Relaxed structures: amorphous Hf45Nb24Si23Al8 oxide

A learned potential made each cell by melting and quenching, and DFT then relaxed it at 0 K.

A cell of the glass, with its volume free (Al2Hf15Nb8O69Si8), relaxed in r2SCAN+rVV10:
102
Lattice="11.1277 0 0 0 11.1277 0 0 0 11.1277" pbc="T T T"
Hf 8.929 6.795 0.248
O 1.999 0.951 0.389
O 9.911 3.377 0.601
O 2.208 6.376 0.639
O 0.89 9.48 0.643
O 7.457 10.456 0.761
O 1.299 3.731 0.886
O 5.621 8.444 1.184
O 7.352 2.735 1.28
Hf 4.235 6.569 1.318
Hf 2.656 10.301 1.322
O 4.136 4.558 1.378
O 10.596 5.792 1.426
Si 10.939 4.187 1.488
Hf 0.758 7.504 1.557
O 6.248 5.819 1.738
Nb 5.903 3.841 1.793
O 8.14 7.613 1.87
Hf 10.442 10.446 1.881
O 2.797 8.332 2.094
Nb 6.955 9.459 2.276
O 10.312 1.207 2.457
O 5.037 2.367 2.639
O 3.561 0.322 2.661
O 10.624 8.589 2.819
O 1.184 10.635 2.799
O 8.694 10.11 3.022
O 10.94 3.764 3.063
O 5.859 10.741 3.063
Si 4.942 0.944 3.431
O 7.168 4.213 3.413
Hf 7.368 6.335 3.373
O 1.34 6.666 3.437
O 4.447 6.777 3.383
Si 10.7 2.233 3.652
Nb 2.973 7.675 4.044
O 7.044 8.305 3.982
O 9.271 6.524 4.166
Hf 2.097 0.168 4.438
O 0.918 1.763 4.41
Hf 9.135 8.706 4.504
O 3.026 9.415 4.525
O 6.332 1.536 4.597
O 9.437 2.402 4.668
O 3.971 0.993 4.867
Hf 7.632 2.995 4.908
Hf 0.006 6.397 5.048
O 6.734 5.866 5.253
O 10.722 8.15 5.636
O 2.029 7.082 5.774
O 9.403 10.34 5.786
Al 5.14 1.699 5.932
O 4.45 7.563 5.874
O 4.968 3.438 6.063
O 1.117 10.635 6.153
O 7.965 7.989 6.357
Nb 6.211 7.094 6.508
O 10.843 5.238 6.62
O 7.41 3.49 6.829
Si 3.134 7.518 6.897
Nb 10.67 10.519 7.087
Si 5.921 4.003 7.238
O 5.768 0.858 7.256
O 10.473 1.24 7.549
O 3.14 9.03 7.482
O 5.92 5.569 7.638
O 3.254 6.398 7.989
Si 10.442 5.236 8.197
O 6.282 8.047 8.248
Hf 8.503 8.185 8.298
O 10.416 8.951 8.321
O 9.3 6.372 8.469
O 8.41 10.327 8.53
O 3.362 0.525 8.571
O 5.294 3.244 8.585
O 9.856 3.714 8.598
Si 10.485 2.217 8.832
Nb 2.582 10.021 9.003
Hf 5.279 0.976 9.084
O 0.595 5.487 9.149
O 0.836 10.642 9.13
O 0.885 2.434 9.396
O 1.656 8.251 9.554
Hf 2.286 6.327 9.733
O 6.092 10.411 9.747
O 7.074 1.599 9.932
O 9.462 1.574 9.926
O 3.186 4.338 9.925
Si 4.667 3.69 10.05
Al 0.06 9.193 10.073
Hf 5.727 8.49 10.232
Nb 8.159 11.086 10.164
O 7.777 8.093 10.262
O 4.396 6.994 10.435
O 4.149 2.193 10.559
O 8.258 5.173 10.64
O 3.627 9.798 10.633
Hf 8.214 3.236 10.721
Nb 2.112 2.603 10.785
O 5.989 4.08 10.848
O 10.616 7.706 10.931
O 9.839 10.318 10.959

A cell of the glass, with its volume free (Al3Hf15Nb7O66Si7), relaxed in r2SCAN+rVV10:
98
Lattice="10.8104 0 0 0 10.8104 0 0 0 10.8104" pbc="T T T"
O 7.027 7.459 0.08
O 4.703 6.109 0.188
O 5.5 3.581 0.251
Si 5.987 5.177 0.307
O 3.041 9.303 0.299
O 3.827 0.743 0.461
O 6.133 9.992 0.53
O 2.456 2.941 0.554
Hf 0.249 6.145 0.74
O 0.812 8.046 0.82
Nb 7.579 8.957 1.025
O 9.124 5.428 1.098
Nb 4.36 2.437 1.204
O 8.512 2.636 1.289
O 9.33 9.646 1.654
O 1.037 10.673 1.741
O 6.458 5.248 1.915
Nb 2.849 10.472 1.882
O 5.715 1.439 2.161
O 1.089 5.073 2.265
Nb 0.12 9.042 2.307
O 3.802 3.899 2.411
O 7.919 7.568 2.416
Al 8.091 5.792 2.489
O 2.961 1.478 2.642
Hf 1.677 3.177 2.651
O 10.665 2.397 2.84
Si 9.081 2.665 2.807
O 10.632 7.16 2.967
O 7.043 9.856 3.007
O 4.489 9.993 3.043
O 2.366 8.876 3.088
Si 5.833 0.14 3.17
O 8.847 4.254 3.368
Hf 4.77 5.336 3.356
O 5.394 7.264 3.475
O 8.119 1.935 3.883
O 3.11 6.466 4.105
Hf 1.01 6.139 4.23
Nb 3.879 8.344 4.246
O 0.082 9.665 4.151
Hf 7.282 8.151 4.282
O 1.716 4.145 4.435
O 7.867 6.088 4.41
O 5.69 4.106 4.484
O 5.749 0.792 4.621
Si 8.841 4.877 4.936
Hf 6.61 2.476 5.06
O 10.364 5.136 5.317
O 5.71 8.768 5.346
O 8.786 8.395 5.452
O 1.979 1.63 5.624
O 0.609 7.39 5.93
Nb 10.319 9.436 5.897
O 8.104 3.84 5.975
O 3.369 8.613 5.954
O 9.283 0.139 6.087
Hf 1.454 3.466 6.319
O 3.479 3.969 6.44
O 4.271 0.973 6.816
O 10.505 2.664 6.772
O 6.858 1.612 6.941
O 1.025 10.213 6.909
Nb 2.381 0.701 7.184
Hf 5.161 8.254 7.278
Hf 8.986 1.683 7.355
O 5.973 4.35 7.45
Si 4.406 4.69 7.5
O 4.228 6.351 7.503
Si 5.61 0.864 7.718
Al 7.693 4.509 7.681
O 8.9 5.814 7.723
Hf 0.162 6.658 7.818
O 6.84 7.421 7.751
O 1.155 4.922 7.864
O 9.817 8.65 7.959
O 5.834 10.067 7.995
O 1.938 2.252 8.22
O 8.377 3.211 8.693
O 9.228 0.462 8.832
O 1.769 7.664 8.818
O 2.934 10.371 8.771
O 3.707 4.485 8.999
O 5.333 1.293 9.239
Hf 8.152 7.182 9.195
O 4.492 8.272 9.229
Si 9.787 9.808 9.178
Hf 3.439 6.541 9.487
Hf 1.804 3.755 9.652
O 10.097 6.637 9.749
Al 1.881 9.22 9.693
O 0.376 10.002 9.872
Hf 4.705 10.231 9.914
O 7.229 5.192 9.994
O 8.589 9.089 10.057
O 10.765 3.893 10.423
O 1.927 5.633 10.513
Hf 8.838 3.839 10.586

A cell of the glass, with its volume free (Al2Hf14Nb8O67Si8), relaxed in r2SCAN+rVV10:
99
Lattice="10.9173 0 0 0 10.9173 0 0 0 10.9173" pbc="T T T"
O 7.531 6.239 0.042
O 8.076 0.518 0.369
O 4.592 3.587 0.45
O 7.221 3.476 0.55
Al 4.486 5.412 0.649
O 2.867 6.056 0.665
Nb 0.04 8.661 0.718
O 5.339 1.056 0.781
O 2.405 8.828 0.786
O 9.889 4.891 0.869
Hf 1.006 5.506 1.04
Hf 7.27 7.9 1.037
O 5.226 7.642 1.181
O 10.869 1.618 1.273
O 9.289 8.357 1.305
Si 7.907 0.291 1.923
O 0.63 10.084 1.879
O 0.815 7.322 2.116
O 6.841 9.953 2.104
Hf 5.982 3.339 2.207
O 5.256 5.237 2.248
Si 10.824 0.501 2.46
O 9.281 0.083 2.725
O 7.15 1.508 2.726
O 1.123 4.379 2.702
Nb 2.374 8.529 2.73
O 4.123 9.429 2.809
O 7.298 7.082 2.879
O 4.538 1.838 3.124
O 7.797 4.057 3.084
Hf 5.226 7.445 3.32
O 3.242 7.088 3.47
Hf 5.38 10.873 3.477
O 0.56 0.972 3.823
O 1.738 9.55 4.145
O 9.869 2.922 4.326
Nb 0.263 4.392 4.319
Hf 7.776 5.671 4.327
O 9.856 5.787 4.266
O 5.931 3.466 4.381
Hf 7.854 2.514 4.522
O 5.894 9.039 4.579
O 6.437 0.955 5.032
Nb 4.407 2.542 5.012
O 5.97 6.468 4.987
O 3.939 0.472 5.212
O 3.323 3.979 5.158
O 1.229 5.69 5.364
O 8.945 0.873 5.478
Nb 10.848 1.487 5.616
O 1.097 3.024 5.571
O 7.964 4.13 5.827
Si 1.552 9.483 5.753
O 8.376 6.951 5.942
O 0.544 8.277 5.952
Hf 6.638 8.008 6.222
Hf 10.42 6.674 6.312
O 0.854 10.873 6.293
O 3.03 9.293 6.421
O 10.275 4.643 6.619
Hf 7.383 0.278 6.717
Si 3.991 10.597 6.668
O 4.85 2.424 6.814
Hf 2.255 4.613 6.848
O 8.134 9.304 6.917
O 5.541 10.196 7.045
O 10.18 2.2 7.296
O 7.471 2.272 7.402
Nb 8.985 3.673 7.519
O 3.826 5.527 7.542
O 5.893 7.158 7.816
O 3.245 0.485 7.869
O 1.031 5.987 7.92
Al 5.947 2.877 8.035
O 2.335 3.008 8.013
O 10.297 7.784 8.224
Si 5.154 5.839 8.4
O 6.059 4.509 8.511
O 7.873 0.115 8.717
Si 2.449 1.581 8.731
O 8.718 5.041 8.788
Si 0.837 7.25 8.908
Hf 8.927 9.295 8.864
O 2.229 8.051 9.077
O 0.932 1.172 9.242
O 5.62 1.83 9.413
O 9.431 2.909 9.747
O 4.752 6.235 9.951
O 4.885 9.632 10.041
O 10.475 9.638 10.099
O 3.141 1.715 10.206
O 7.513 8.945 10.163
Hf 6.445 10.877 10.211
Hf 3.752 8.108 10.439
Nb 0.12 2.357 10.466
O 0.362 6.957 10.474
Si 4.608 2.101 10.711
O 1.135 3.844 10.656
Nb 8.437 4.632 10.713

A cell of the glass, with its volume free (Al4Hf14Nb8O68Si7), relaxed in r2SCAN+rVV10:
101
Lattice="10.7303 0 0 0 10.7303 0 0 0 10.7303" pbc="T T T"
O 5.496 9.331 0.451
O 8.421 10.288 0.5
Nb 7.644 1.188 0.626
Hf 4.348 2.805 0.557
O 3.932 7.226 0.642
O 8.088 4.696 0.702
O 5.951 5.763 0.744
O 1.577 6.165 0.673
O 9.222 7.542 0.755
O 0.505 9.809 0.938
O 3.647 4.552 1.12
Si 3.017 6.025 1.391
O 2.837 1.816 1.481
Si 1.301 2.316 1.532
O 9.172 2.345 1.52
O 3.11 9.734 1.561
Si 4.681 9.544 1.823
O 5.967 3.041 1.917
Nb 6.667 4.77 2.17
O 5.227 0.268 2.441
O 0.527 1.095 2.448
Si 9.059 7.326 2.368
O 0.983 3.547 2.497
O 7.58 6.688 2.589
O 7.793 1.009 2.761
Nb 1.822 10.295 2.811
O 10.309 6.455 2.906
O 2.753 6.136 2.994
O 4.977 8.5 2.973
Al 9.585 1.496 3.116
O 8.992 8.757 3.102
O 7.985 4.303 3.473
O 5.421 5.571 3.488
O 1.149 8.76 3.48
Nb 6.314 0.688 3.853
Hf 6.239 7.417 3.981
O 2.823 0.265 4.158
Nb 0.935 6.829 4.248
Al 1.231 3.393 4.254
O 9.86 2.813 4.411
O 3.07 3.401 4.41
O 9.581 0.366 4.517
O 6.804 9.843 4.544
Hf 3.71 5.252 4.71
Si 8.507 3.623 4.799
O 1.049 5.054 4.88
Hf 9.003 9.211 5.05
O 5.013 1.612 5.078
O 7.315 2.432 5.136
O 2.619 7.226 5.128
O 1.307 1.891 5.269
O 7.755 7.445 5.278
O 10.422 7.611 5.45
Al 3.11 1.667 5.559
O 5.242 7.115 5.686
O 5.276 4.155 5.793
Si 5.901 2.703 5.939
O 8.649 4.554 6.062
Hf 10.502 1.169 6.38
O 10.446 9.865 6.439
O 3.448 5.55 6.761
Hf 3.535 7.541 6.896
O 7.881 9.259 6.904
O 3.716 0.41 6.985
O 3.003 2.865 7.061
Hf 6.89 7.351 7.145
O 8.686 1.046 7.269
O -0.001 3.072 7.421
O 1.938 8.783 7.356
O 5.746 2.366 7.514
Hf 9.796 4.988 7.635
O 0.677 6.272 7.563
Hf 10.579 8.182 7.569
O 8.871 6.893 7.783
O 5.195 8.4 7.821
Hf 4.404 4.147 7.888
O 6.119 5.543 7.909
O 1.204 0.81 8.032
Al 2.49 10.322 7.959
Si 8.18 10.445 8.004
Hf 1.63 2.786 8.644
Hf 4.996 0.766 8.709
O 6.795 10.626 8.789
O 3.332 7.096 8.929
O 9.404 9.684 8.859
O 8.392 4.469 9.023
O 2.736 4.479 9.083
O 3.722 9.913 9.277
O 3.594 2.06 9.494
O 0.148 4.613 9.47
Hf 1.57 6.126 9.455
O 0.427 7.969 9.545
O 6.529 7.315 9.572
O 5.454 3.989 9.752
Nb 6.793 5.349 9.803
Nb 4.748 8.165 9.836
O 8.457 1.998 9.918
Hf 9.532 3.539 10.608
O 5.814 1.364 10.67
O 0.747 2.492 10.722
Nb 9.983 9.062 10.689

A cell of the glass, with its volume free (Al2Hf15Nb8O67Si7), relaxed in r2SCAN+rVV10:
99
Lattice="10.8974 0 0 0 10.8974 0 0 0 10.8974" pbc="T T T"
O 0.482 9.933 0.196
O 2.815 4.751 0.347
Hf 9.209 6.245 0.388
Hf 2.437 9.086 0.428
Hf 0.318 1.111 0.473
O 9.708 2.477 0.574
O 3.533 7.356 0.619
O 5.891 0.83 0.722
Nb 5.45 6.93 0.85
O 10.891 5.209 0.934
Hf 8.021 1.439 1.19
O 0.988 7.824 1.285
O 1.177 2.701 1.437
Hf 1.804 6.017 1.445
O 3.964 2.232 1.452
O 9.551 0.072 1.719
O 5.554 5.327 1.728
O 8.583 4.731 1.8
Hf 10.136 8.994 1.854
O 6.644 2.881 2.038
O 1.747 0.315 2.056
O 9.094 7.226 2.173
Hf 10.339 3.64 2.251
Al 5.551 1.553 2.386
Al 6.958 4.518 2.433
O 5.927 7.795 2.517
O 3.201 9.227 2.712
O 7.038 0.557 2.864
Hf 2.488 2.138 2.855
O 9.095 2.206 3.044
O 3.154 6.59 3.033
O 1.111 5.118 3.185
Si 1.928 10.092 3.277
O 0.515 9.402 3.434
O 8.792 9.228 3.542
O 4.419 1.295 3.694
Hf 7.93 7.423 3.802
Hf 8.722 0.339 3.938
O 0.704 2.605 3.903
O 3.257 3.681 3.953
O 7.003 5.414 4.003
Hf 4.33 7.978 4.096
Nb 2.628 5.316 4.365
O 2.418 0.197 4.5
O 4.904 9.957 4.943
Si 3.983 0.433 4.986
O 9.792 3.96 5.076
O 4.489 6.045 5.091
O 9.195 6.589 5.072
O 6.433 8.138 5.145
Si 10.679 2.566 5.24
O 5.559 3.285 5.315
O 2.816 8.246 5.327
O 7.518 10.678 5.408
O 9.98 1.12 5.452
Nb 6 4.919 5.705
Si 6.368 9.674 5.756
Si 9.256 5.246 5.957
O 1.701 5.572 6
O 4.138 1.006 6.427
O 0.673 2.679 6.617
O 7.808 4.942 6.639
O 3.148 3.345 6.931
O 6.838 1.871 7.132
O 1.617 10.507 7.143
O 10.293 5.362 7.218
Hf 2.09 8.64 7.186
Nb 1.728 4.31 7.423
O 6.203 9.738 7.366
Hf 4.956 2.458 7.514
O 5.519 4.526 7.582
O 0.265 8.034 7.59
Hf 0.203 0.878 7.796
O 3.948 8.076 7.924
O 6.713 6.991 8.092
O 9.429 2.067 8.176
O 2.803 5.324 8.641
Nb 5.616 8.381 8.553
O 10.055 10.194 8.59
Nb 7.747 1.736 8.761
Si 10.317 5.203 8.84
O 5.333 1.032 8.991
O 0.556 4.079 8.991
Hf 6.838 5.193 9.074
O 1.854 8.651 9.437
Nb 10.773 8.677 9.377
O 0.955 1.319 9.534
O 3.997 3.095 9.529
O 8.861 4.966 9.498
O 6.955 3.212 9.615
O 10.656 6.589 9.625
Si 3.641 4.68 9.883
O 5.017 5.557 10.008
O 8.044 0.597 10.229
O 5.624 8.54 10.392
Nb 4.428 1.343 10.593
O 3.303 10.794 10.704
O 7.183 6.391 10.836
O 9.43 8.314 10.829

A cell of the glass, with its volume free (Al2Hf15Nb8O69Si8), relaxed in r2SCAN+rVV10:
102
Lattice="11.0306 0 0 0 11.0306 0 0 0 11.0306" pbc="T T T"
Hf 10.336 5.005 0.008
O 3.123 0.168 0.164
Al 10.041 1.191 0.224
O 2.215 3.475 0.291
O 1.125 5.888 0.317
O 9.924 3.09 0.406
O 8.045 8.157 0.386
Hf 3.99 9.428 0.437
O 9.992 10.219 0.35
Si 2.47 5.05 0.452
Hf 6.03 2.601 0.645
O 1.159 8.716 0.751
O 6.592 0.717 1.024
O 5.097 7.627 0.975
Nb 4.996 5.865 1.181
Si 10.981 9.571 1.463
O 4.52 3.176 1.832
O 3.24 5.546 1.818
O 9.411 1.136 1.896
O 9.712 5.223 1.949
Si 8.432 8.343 1.978
O 7.83 9.866 2.125
O 7.43 2.821 2.229
O 10.064 8.427 2.242
O 3.728 9.643 2.365
O 0.725 10.648 2.357
Hf 9.527 3.186 2.522
O 5.916 5.547 2.74
Hf 7.68 0.855 2.848
O 0.435 2.891 2.861
O 8.008 7.187 3.003
O 3.062 1.456 3.289
Si 3.918 2.818 3.308
Hf 2.435 10.628 3.354
O 5.979 8.551 3.759
O 0.696 5.724 3.95
Hf 9.795 6.191 3.874
O 3.006 3.942 4.124
O 5.269 2.591 4.183
Hf 6.298 6.631 4.317
O 6.524 0.236 4.423
O 8.878 1.662 4.361
O 9.701 4.202 4.4
O 1.407 9.08 4.385
Hf 0.8 3.838 4.484
O 10.121 7.84 5.02
Nb 5.58 9.826 4.968
O 4.163 7.17 5.072
O 3.675 10.096 5.083
O 10.185 10.531 5.063
O 7.959 6.037 5.238
Si 10.985 9.148 5.174
O 5.389 4.977 5.322
Si 5.766 3.367 5.506
O 0.269 2.136 5.693
O 7.324 3.363 5.693
Hf 3.401 5.323 5.71
Hf 2.74 8.375 5.937
Nb 9.797 1.246 5.967
O 1.871 6.626 6.241
O 1.839 4.107 6.485
O 6.368 9.135 6.491
O 4.857 2.843 6.731
Hf 8.356 4.725 6.696
O 10.35 5.253 6.687
O 0.773 9.231 6.672
O 8.921 2.384 7.421
O 10.226 0.099 7.637
Nb 0.881 5.272 7.626
O 3.786 8.35 7.647
O 3.896 5.496 7.661
O 8.454 6.701 7.852
O 4.31 10.79 7.859
Si 0.064 9.869 8.027
O 6.948 4.661 8.17
Hf 4.67 1.619 8.279
O 6.591 0.711 8.384
Hf 5.752 9.563 8.379
O 2.644 1.852 8.665
O 10.309 8.572 8.668
Al 8.017 1.673 8.787
O 1.64 6.771 8.756
Nb 3.963 6.871 8.904
O 5.696 7.444 9.1
O 7.782 9.268 9.126
O 1.246 9.808 9.148
O 0.221 4.495 9.156
Nb 8.682 7.581 9.367
Si 7.22 4.541 9.738
O 7.42 2.937 9.977
Nb 0.947 8.072 10.003
O 8.714 0.774 10.114
O 4.7 2.172 10.222
O 8.465 5.502 10.174
O 3.033 8.15 10.243
O 3.667 5.54 10.439
O 10.301 7.088 10.428
Nb 2.373 1.735 10.465
O 5.666 9.889 10.462
O 0.626 1.263 10.589
O 6.124 4.752 10.965
Hf 7.672 10.268 11.01
